Relaxed structures from a DFT study of atomic S adsorbed on amorphous Al2O3 with 7.2 OH per nm²

They can include metastable forms and reference structures, such as a clean host or a free molecule. Learned potentials proposed many of the starting structures, and made any amorphous part.

A slab (Al36H14O61S), relaxed in r2SCAN+rVV10 with the first 52 atoms held:
112
Lattice="10.3634 0 0 -0.0736 10.699 0 0 0 29" pbc="T T F"
H 0.559 4.656 5
H 9.607 0.713 5.199
H 5.632 10.403 5.731
O 0.467 5.129 5.829
O 9.748 10.666 5.761
H 9.216 6.821 6.071
O 5.081 10.394 6.52
H 5.85 3.325 6.611
H 1.074 0.032 6.696
O 8.667 6.339 6.703
O 9.895 2.857 6.856
O 7.309 9.059 6.923
O 7.394 1.112 7.008
O 5.21 2.731 7.013
O 2.407 3.369 7.13
Al 9.449 4.684 7.081
Al 1.776 5.05 7.104
O 2.843 6.349 7.106
Al 8.641 10.293 7.097
O 1.708 0.529 7.281
Al 1.059 2.227 7.485
Al 5.694 1.061 7.626
O 7.882 4.029 7.639
O 9.609 8.793 7.656
Al 8.473 2.212 7.85
Al 5.698 9.097 7.78
Al 8.071 7.673 7.858
O 3.776 9.044 8.201
Al 3.864 3.176 8.336
O 0.419 4.942 8.326
O 9.387 0.712 8.424
Al 3.141 7.388 8.432
O 4.031 1.361 8.509
O 6.329 7.542 8.528
Al 2.936 10.63 8.5
O 5.972 10.427 8.972
Al 6.879 4.149 9.114
O 0.801 2.328 9.245
O 5.134 4.168 9.174
Al 10.305 8.272 9.16
O 1.593 7.613 9.329
O 9.011 7.104 9.36
O 7.605 2.534 9.503
O 2.728 4.054 9.619
Al 0.226 0.58 9.739
O 4.096 6.629 9.674
Al 0.954 4.024 9.782
O 1.936 10.629 9.955
O 7.274 5.504 10.122
Al 5.875 6.843 10.183
O 9.971 9.604 10.252
Al 4.009 4.947 10.604
Al 5.908 10.128 10.649
Al 8.892 5.938 10.706
O 10.062 4.553 10.961
Al 8.026 1.816 11.088
Al 1.974 7.252 11.067
O 9.76 1.339 11.209
O 6.37 8.441 11.19
O 4.403 10.525 11.517
O 6.947 0.524 11.566
O 2.478 5.647 11.577
O 5.226 5.973 11.623
O 0.259 7.416 11.658
Al 2.555 10.402 11.69
O 4.513 3.565 11.772
Al 10.091 9.121 11.893
O 2.736 8.523 12.018
O 7.621 3.116 12.183
O 2.304 1.432 12.324
O 8.613 5.928 12.518
O 0.879 10.219 12.533
Al 0.393 1.202 12.719
Al 3.483 2.597 12.833
Al 6.006 3.317 12.792
Al 9.681 4.372 12.82
Al 7.058 8.506 12.869
O 8.81 8.621 12.958
Al 5.274 0.202 13.098
O 0.305 2.918 13.347
Al 2.266 5.358 13.317
Al 5.126 6.14 13.326
O 5.045 1.895 13.503
Al 9.952 7.054 13.481
O 0.553 5.532 13.551
H 1.234 3.247 13.677
O 2.639 3.754 13.812
O 6.482 7.145 13.804
O 6.569 9.975 13.797
O 9.368 0.926 13.903
O 6.038 4.712 13.919
O 3.482 6.605 13.889
Al 2.803 8.341 13.851
O 3.728 9.998 13.902
Al 7.638 5.626 14.098
O 0.986 8.066 14.183
O 8.656 4.136 14.344
Al 8.015 10.656 14.647
H 3.36 10.4 14.743
Al 9.148 2.502 14.865
O 8.841 6.744 14.945
H 0.787 8.736 14.887
O 7.576 1.564 15.349
H 8.56 7.591 15.355
O 3.023 8.456 15.772
O 8.486 9.418 15.765
H 7.03 1.739 16.117
O 10.108 2.421 16.279
H 2.709 7.698 16.279
S 2.058 9.884 16.311
H 9.212 9.612 16.365
H 0.294 3.144 16.576

A slab (Al36H14O61S), relaxed in r2SCAN+rVV10 with the first 52 atoms held:
112
Lattice="10.3634 0 0 -0.0736 10.699 0 0 0 29" pbc="T T F"
H 0.559 4.656 5
H 9.607 0.713 5.199
H 5.632 10.403 5.731
O 0.467 5.129 5.829
O 9.748 10.666 5.761
H 9.216 6.821 6.071
O 5.081 10.394 6.52
H 5.85 3.325 6.611
H 1.074 0.032 6.696
O 8.667 6.339 6.703
O 9.895 2.857 6.856
O 7.309 9.059 6.923
O 7.394 1.112 7.008
O 5.21 2.731 7.013
O 2.407 3.369 7.13
Al 9.449 4.684 7.081
Al 1.776 5.05 7.104
O 2.843 6.349 7.106
Al 8.641 10.293 7.097
O 1.708 0.529 7.281
Al 1.059 2.227 7.485
Al 5.694 1.061 7.626
O 7.882 4.029 7.639
O 9.609 8.793 7.656
Al 8.473 2.212 7.85
Al 5.698 9.097 7.78
Al 8.071 7.673 7.858
O 3.776 9.044 8.201
Al 3.864 3.176 8.336
O 0.419 4.942 8.326
O 9.387 0.712 8.424
Al 3.141 7.388 8.432
O 4.031 1.361 8.509
O 6.329 7.542 8.528
Al 2.936 10.63 8.5
O 5.972 10.427 8.972
Al 6.879 4.149 9.114
O 0.801 2.328 9.245
O 5.134 4.168 9.174
Al 10.305 8.272 9.16
O 1.593 7.613 9.329
O 9.011 7.104 9.36
O 7.605 2.534 9.503
O 2.728 4.054 9.619
Al 0.226 0.58 9.739
O 4.096 6.629 9.674
Al 0.954 4.024 9.782
O 1.936 10.629 9.955
O 7.274 5.504 10.122
Al 5.875 6.843 10.183
O 9.971 9.604 10.252
Al 4.009 4.947 10.604
Al 5.909 10.126 10.649
Al 8.891 5.937 10.706
O 10.063 4.555 10.96
Al 8.024 1.816 11.088
Al 1.976 7.251 11.068
O 9.758 1.334 11.215
O 6.373 8.441 11.192
O 4.404 10.524 11.518
O 6.944 0.523 11.569
O 2.481 5.648 11.579
O 5.227 5.973 11.623
O 0.263 7.422 11.66
Al 2.557 10.402 11.688
O 4.517 3.563 11.768
Al 10.094 9.125 11.893
O 2.74 8.524 12.018
O 7.618 3.113 12.179
O 2.309 1.43 12.325
O 8.615 5.932 12.516
O 0.883 10.221 12.532
Al 0.402 1.206 12.72
Al 3.487 2.598 12.832
Al 6.007 3.32 12.791
Al 9.691 4.379 12.822
Al 7.062 8.507 12.871
O 8.814 8.628 12.96
Al 5.284 0.205 13.093
O 0.312 2.924 13.339
Al 2.269 5.357 13.322
Al 5.129 6.141 13.326
O 5.049 1.895 13.505
O 0.557 5.541 13.546
Al 9.955 7.058 13.482
H 1.235 3.251 13.687
O 2.647 3.755 13.808
O 6.484 7.147 13.804
Al 2.811 8.339 13.849
O 6.577 9.979 13.798
O 9.403 0.926 13.938
O 6.04 4.713 13.919
O 3.485 6.607 13.889
O 3.743 9.989 13.911
Al 7.641 5.626 14.097
O 0.992 8.075 14.186
O 8.657 4.138 14.336
Al 8.022 10.663 14.647
H 3.394 10.388 14.759
Al 9.164 2.521 14.876
O 8.842 6.749 14.941
H 0.789 8.733 14.894
O 7.582 1.574 15.338
H 8.553 7.591 15.353
O 3.03 8.435 15.777
O 8.476 9.422 15.768
H 6.96 1.777 16.038
O 10.141 2.661 16.269
H 2.713 7.671 16.273
H 9.212 9.574 16.368
S 2.099 9.859 16.354
H 0.196 1.931 16.721

A slab (Al36H14O61S), relaxed in r2SCAN+rVV10 with the first 52 atoms held:
112
Lattice="10.3634 0 0 -0.0736 10.699 0 0 0 29" pbc="T T F"
H 0.559 4.656 5
H 9.607 0.713 5.199
H 5.632 10.403 5.731
O 0.467 5.129 5.829
O 9.748 10.666 5.761
H 9.216 6.821 6.071
O 5.081 10.394 6.52
H 5.85 3.325 6.611
H 1.074 0.032 6.696
O 8.667 6.339 6.703
O 9.895 2.857 6.856
O 7.309 9.059 6.923
O 7.394 1.112 7.008
O 5.21 2.731 7.013
O 2.407 3.369 7.13
Al 9.449 4.684 7.081
Al 1.776 5.05 7.104
O 2.843 6.349 7.106
Al 8.641 10.293 7.097
O 1.708 0.529 7.281
Al 1.059 2.227 7.485
Al 5.694 1.061 7.626
O 7.882 4.029 7.639
O 9.609 8.793 7.656
Al 8.473 2.212 7.85
Al 5.698 9.097 7.78
Al 8.071 7.673 7.858
O 3.776 9.044 8.201
Al 3.864 3.176 8.336
O 0.419 4.942 8.326
O 9.387 0.712 8.424
Al 3.141 7.388 8.432
O 4.031 1.361 8.509
O 6.329 7.542 8.528
Al 2.936 10.63 8.5
O 5.972 10.427 8.972
Al 6.879 4.149 9.114
O 0.801 2.328 9.245
O 5.134 4.168 9.174
Al 10.305 8.272 9.16
O 1.593 7.613 9.329
O 9.011 7.104 9.36
O 7.605 2.534 9.503
O 2.728 4.054 9.619
Al 0.226 0.58 9.739
O 4.096 6.629 9.674
Al 0.954 4.024 9.782
O 1.936 10.629 9.955
O 7.274 5.504 10.122
Al 5.875 6.843 10.183
O 9.971 9.604 10.252
Al 4.009 4.947 10.604
Al 5.893 10.118 10.641
Al 8.892 5.94 10.706
O 10.063 4.553 10.961
Al 8.006 1.818 11.09
Al 1.975 7.264 11.086
O 9.739 1.341 11.192
O 6.376 8.444 11.193
O 4.38 10.524 11.479
O 6.896 0.54 11.584
O 2.47 5.645 11.564
O 5.233 5.975 11.626
O 0.251 7.421 11.664
Al 2.544 10.383 11.695
O 4.501 3.579 11.777
Al 10.084 9.123 11.9
O 2.718 8.523 12.071
O 7.609 3.114 12.187
O 2.284 1.435 12.287
O 8.616 5.931 12.516
O 0.866 10.228 12.535
Al 0.39 1.211 12.681
Al 3.469 2.585 12.808
Al 5.996 3.323 12.795
Al 9.705 4.393 12.815
Al 7.055 8.498 12.875
Al 5.285 0.226 13.037
O 8.805 8.63 12.981
Al 2.275 5.353 13.307
Al 5.122 6.143 13.332
O 0.289 2.91 13.356
O 5.031 1.905 13.486
O 0.565 5.541 13.543
Al 9.962 7.059 13.493
H 1.269 3.249 13.67
O 9.341 0.911 13.841
O 2.58 3.719 13.785
O 6.489 7.139 13.811
O 6.549 9.971 13.791
O 6.041 4.71 13.924
O 3.479 6.565 13.876
O 3.793 10.044 13.867
Al 2.812 8.335 13.957
Al 7.638 5.62 14.087
O 0.95 8.088 14.222
O 8.685 4.151 14.347
Al 8.017 0.041 14.589
Al 9.162 2.501 14.763
H 3.733 10.161 14.834
O 8.857 6.697 14.947
H 0.686 8.725 14.917
O 7.485 1.697 15.148
H 8.619 7.499 15.456
O 3.109 8.658 15.673
H 6.914 1.909 15.887
O 10.127 2.127 16.159
O -0.057 9.938 16.194
H 0.084 0.216 16.286
H 2.683 8.142 16.356
S 8.651 9.557 16.364
H 0.129 2.772 16.761
